Relaxed structures from a DFT study of a recoiling Ge atom in SiGe (F-43m); bonded to 4 Si, 144-atom cell at 0 K, 48° from pointing at a bonded neighbour, on a line that passes 1.6 Å from the Si atom 4.3 Å ahead

They can include metastable forms, forms that only their symmetry keeps from distorting, and reference structures, such as a clean host or a free molecule. Many lattices were held, and may come from another functional. Learned potentials proposed many of the starting structures, and made any amorphous part.

A supercell after a recoil (72 Ge and 72 Si atoms), relaxed in r2SCAN:
144
Lattice="11.1062 -8.3296 -8.3296 11.1062 -8.3296 8.3296 -11.1062 -8.3296 8.3296" pbc="T T T"
Si 8.353 -8.403 -5.553
Ge 6.967 -9.797 -4.165
Ge 12.507 -9.84 -4.174
Si 8.345 -11.205 -2.784
Si 13.913 -11.195 -2.771
Si 11.134 -8.454 -2.779
Si 5.568 -8.402 -2.796
Si 16.759 -13.839 -2.728
Ge 15.31 -15.217 -1.374
Ge 6.957 -12.612 -1.411
Ge 12.521 -12.597 -1.397
Ge 4.197 -9.82 -1.406
Ge 9.739 -9.834 -1.387
Ge 6.966 -7.042 -1.389
Ge 4.185 -4.256 -1.39
Si 2.801 -14.004 -0.004
Si 8.345 -13.981 -0.003
Si 0.02 -11.213 -0.005
Si 5.574 -11.223 -0.009
Si 11.138 -11.21 0.002
Si 2.805 -8.442 -0.009
Si 8.347 -8.444 -0.006
Si 0.005 -5.696 0.002
Si 5.577 -5.646 -0.007
Si 2.784 -2.875 -0.005
Si 16.769 -16.652 0.076
Si 13.951 -13.847 0.078
Ge 15.425 -12.243 1.216
Ge 1.416 -15.386 1.395
Ge 6.97 -15.389 1.378
Ge 12.542 -15.319 1.386
Ge 18.13 -15.213 1.45
Ge -1.367 -12.582 1.405
Ge 4.2 -12.628 1.388
Ge 9.745 -12.6 1.379
Ge 1.414 -9.827 1.377
Ge 6.96 -9.832 1.386
Ge 12.533 -9.838 1.402
Ge -1.405 -7.105 1.365
Ge 4.182 -7.038 1.371
Ge 1.388 -4.271 1.367
Ge -1.376 -1.475 1.386
Si 16.618 -13.822 2.706
Si 2.796 -16.786 2.777
Si 8.345 -16.773 2.779
Si 13.894 -16.711 2.802
Si 0.022 -13.994 2.765
Si 5.563 -14.045 2.785
Si 11.119 -13.982 2.791
Si -2.753 -11.176 2.774
Si 2.786 -11.242 2.754
Si 8.364 -11.21 2.768
Si 13.9 -11.245 2.784
Si 0.011 -8.452 2.764
Si 5.603 -8.391 2.763
Si 11.135 -8.441 2.768
Si -2.758 -5.704 2.778
Si 2.806 -5.632 2.751
Si 0.004 -2.886 2.767
Ge 15.317 -15.299 4.133
Ge 7.027 -12.684 4.115
Ge 4.189 -9.813 4.083
Ge -4.159 -7.117 4.13
Ge 1.346 -6.974 4.098
Ge -1.393 -4.274 4.149
Ge 6.973 -18.163 4.173
Ge 12.533 -18.157 4.165
Ge 4.208 -15.461 4.206
Ge -1.35 -15.372 4.178
Ge 9.749 -15.401 4.162
Ge -4.126 -12.582 4.159
Ge 1.418 -12.624 4.168
Ge 12.502 -12.595 4.18
Ge -1.356 -9.83 4.175
Ge 9.745 -9.82 4.167
Ge 6.954 -6.988 4.19
Ge 4.178 -4.266 4.165
Si 13.918 -19.556 5.546
Si 2.787 -14.054 5.537
Si -2.759 -13.989 5.547
Si 5.64 -11.277 5.495
Si -5.53 -11.209 5.546
Si 0.016 -11.243 5.544
Si 8.379 -8.379 5.531
Si 2.75 -8.341 5.502
Si -5.52 -5.701 5.536
Si 8.358 -19.558 5.552
Si 5.527 -16.919 5.648
Si 11.137 -16.778 5.558
Si 8.346 -14.059 5.581
Si 13.901 -13.975 5.556
Si 11.109 -11.219 5.569
Si -2.751 -8.447 5.555
Si -0.002 -5.633 5.562
Ge 12.525 -20.93 6.946
Ge 9.737 -18.155 6.933
Ge 12.524 -15.381 6.932
Ge 4.2 -12.703 6.942
Ge 9.728 -12.63 6.943
Ge -4.134 -9.841 6.94
Ge 1.34 -9.815 6.948
Ge 7.059 -9.81 6.943
Ge 12.493 -9.812 6.944
Ge -6.916 -7.064 6.941
Ge -1.379 -7.042 6.934
Si 4.275 -18.439 7.017
Ge 1.459 -15.466 6.963
Ge 6.956 -15.48 6.961
Ge -1.353 -12.63 6.951
Ge 4.217 -9.775 6.967
Ge 6.797 -20.559 7.079
Si 8.278 -22.147 8.276
Si 2.904 -16.929 8.283
Si 0.037 -14.052 8.32
Si -2.738 -11.221 8.33
Si -5.525 -8.452 8.327
Si 11.102 -8.403 8.324
Si 8.284 -16.9 8.383
Si 5.598 -14.065 8.352
Si 2.758 -11.278 8.387
Si 8.365 -11.246 8.358
Si 0.016 -8.388 8.358
Ge 6.823 -18.48 9.561
Ge 4.209 -15.481 9.711
Ge -1.378 -15.394 9.726
Ge -4.141 -12.595 9.718
Ge 6.96 -12.636 9.722
Ge -6.918 -9.835 9.716
Ge -1.358 -9.824 9.721
Ge 1.373 -12.685 9.772
Ge 4.202 -9.81 9.811
Si 5.634 -16.904 11.035
Si 2.829 -14.06 11.102
Si -2.746 -13.978 11.101
Si -5.528 -11.213 11.11
Si 0.03 -11.211 11.11
Si 5.604 -11.243 11.135
Ge 4.177 -18.164 12.485
Ge 1.408 -15.395 12.509
Ge -1.358 -12.596 12.493
Ge 4.188 -12.637 12.493
Si 2.803 -16.782 13.884
Si 0.03 -13.979 13.879
Ge -1.402 -15.297 15.292

A supercell after a recoil (72 Ge and 72 Si atoms), relaxed in r2SCAN:
144
Lattice="11.1062 -8.3296 -8.3296 11.1062 -8.3296 8.3296 -11.1062 -8.3296 8.3296" pbc="T T T"
Si 8.38 -8.452 -5.522
Ge 12.602 -9.854 -4.093
Ge 6.976 -9.823 -4.136
Si 8.366 -11.221 -2.757
Si 11.168 -8.459 -2.757
Si 14.083 -11.164 -2.652
Si 5.578 -8.454 -2.743
Ge 6.973 -12.611 -1.374
Ge 12.613 -12.578 -1.358
Ge 4.187 -9.842 -1.368
Ge 9.768 -9.841 -1.373
Ge 6.972 -7.055 -1.373
Ge 4.188 -4.275 -1.376
Si 2.794 -14.01 0.007
Si 8.368 -13.994 0.01
Si 5.578 -11.232 0.007
Si 11.181 -11.215 0.012
Si 8.366 -8.454 0.003
Si 2.796 -8.446 0.011
Si 0.004 -5.694 0.019
Si 5.584 -5.658 0.01
Si 2.793 -2.886 0.008
Si 0.003 -0.092 0.008
Si 16.763 -16.693 0.088
Si 14.014 -13.888 0.105
Ge 15.626 -12.438 1.273
Ge 1.401 -15.383 1.404
Ge 6.976 -15.391 1.387
Ge 12.568 -15.346 1.396
Ge -1.432 -12.587 1.383
Ge 4.19 -12.62 1.384
Ge 9.782 -12.613 1.382
Ge 6.978 -9.854 1.38
Ge 12.609 -9.854 1.39
Ge 1.388 -9.83 1.382
Ge -1.429 -7.095 1.369
Ge 4.186 -7.047 1.39
Ge 1.402 -4.283 1.39
Ge -1.326 -1.5 1.429
Ge 18.141 -15.293 1.487
Si 14.022 -11.278 2.727
Si -2.907 -11.188 2.679
Si 5.603 -8.439 2.745
Si 2.799 -16.779 2.787
Si 8.349 -16.773 2.794
Si 13.875 -16.754 2.835
Si -0.016 -13.987 2.761
Si 5.571 -14.015 2.764
Si 11.155 -13.993 2.795
Si 16.629 -13.981 2.816
Si 2.766 -11.248 2.753
Si 8.393 -11.218 2.762
Si -0.025 -8.459 2.761
Si 11.184 -8.464 2.761
Si -2.737 -5.68 2.807
Si 2.812 -5.641 2.775
Si 0.073 -2.89 2.826
Ge 7.039 -12.671 4.108
Ge -1.452 -9.846 4.108
Ge 4.184 -9.84 4.086
Ge 1.335 -6.994 4.102
Ge 6.967 -18.157 4.187
Ge 12.494 -18.175 4.201
Ge -1.339 -15.392 4.194
Ge 4.197 -15.397 4.161
Ge 9.761 -15.395 4.168
Ge 15.301 -15.398 4.212
Ge -4.142 -12.62 4.172
Ge 1.388 -12.622 4.161
Ge 12.571 -12.599 4.15
Ge 9.785 -9.842 4.159
Ge -4.141 -7.051 4.19
Ge 6.977 -7.077 4.151
Ge -1.347 -4.271 4.185
Ge 4.204 -4.282 4.188
Si 2.776 -14.034 5.535
Si 5.644 -11.291 5.506
Si -0.046 -11.245 5.504
Si 2.725 -8.378 5.499
Si 8.4 -8.426 5.529
Si 5.651 -5.648 5.536
Si 8.241 -19.601 5.631
Si 13.899 -19.557 5.576
Si 5.553 -16.787 5.577
Si 11.098 -16.794 5.589
Si -2.749 -14.003 5.561
Si 8.379 -14.017 5.571
Si 13.902 -14.002 5.575
Si -5.526 -11.221 5.56
Si 11.164 -11.228 5.552
Si -2.748 -8.441 5.565
Si -5.523 -5.671 5.577
Si 0.058 -5.621 5.597
Ge 6.972 -15.399 6.937
Ge 9.767 -12.614 6.94
Ge 1.304 -9.841 6.929
Ge -1.346 -7.043 6.944
Ge 4.192 -6.946 6.941
Ge 12.504 -20.94 6.964
Ge 9.671 -18.18 6.954
Ge 1.476 -15.448 6.979
Ge 12.505 -15.395 6.953
Ge 4.189 -12.704 6.956
Ge -1.359 -12.635 6.96
Ge -4.129 -9.845 6.95
Ge 4.202 -9.797 6.964
Ge 7.069 -9.835 6.959
Ge 12.509 -9.819 6.958
Ge -6.913 -7.067 6.955
Ge 6.639 -20.762 7.086
Si 4.494 -18.242 7.072
Si 8.241 -22.219 8.278
Si 11.092 -19.549 8.333
Si 2.951 -16.872 8.296
Si 0.043 -14.044 8.329
Si -2.74 -11.229 8.344
Si -5.521 -8.457 8.338
Si 8.234 -16.856 8.37
Si 5.606 -14.035 8.372
Si 2.725 -11.289 8.395
Si 8.404 -11.249 8.38
Si 0.024 -8.405 8.372
Ge 6.612 -18.281 9.552
Ge -1.348 -15.41 9.73
Ge -4.131 -12.611 9.737
Ge 6.98 -12.619 9.746
Ge -6.915 -9.839 9.729
Ge -1.367 -9.826 9.736
Ge 4.19 -15.407 9.752
Ge 1.337 -12.67 9.807
Ge 4.183 -9.832 9.823
Si 5.599 -16.78 11.129
Si -2.736 -14.01 11.11
Si 2.804 -14.021 11.136
Si -5.521 -11.219 11.123
Si -0.022 -11.219 11.157
Si 5.602 -11.245 11.153
Ge 4.187 -18.161 12.502
Ge 1.406 -15.397 12.527
Ge -1.42 -12.605 12.548
Ge 4.18 -12.621 12.522
Si 2.805 -16.786 13.9
Si 0.007 -13.992 13.898
Ge -1.409 -15.337 15.303
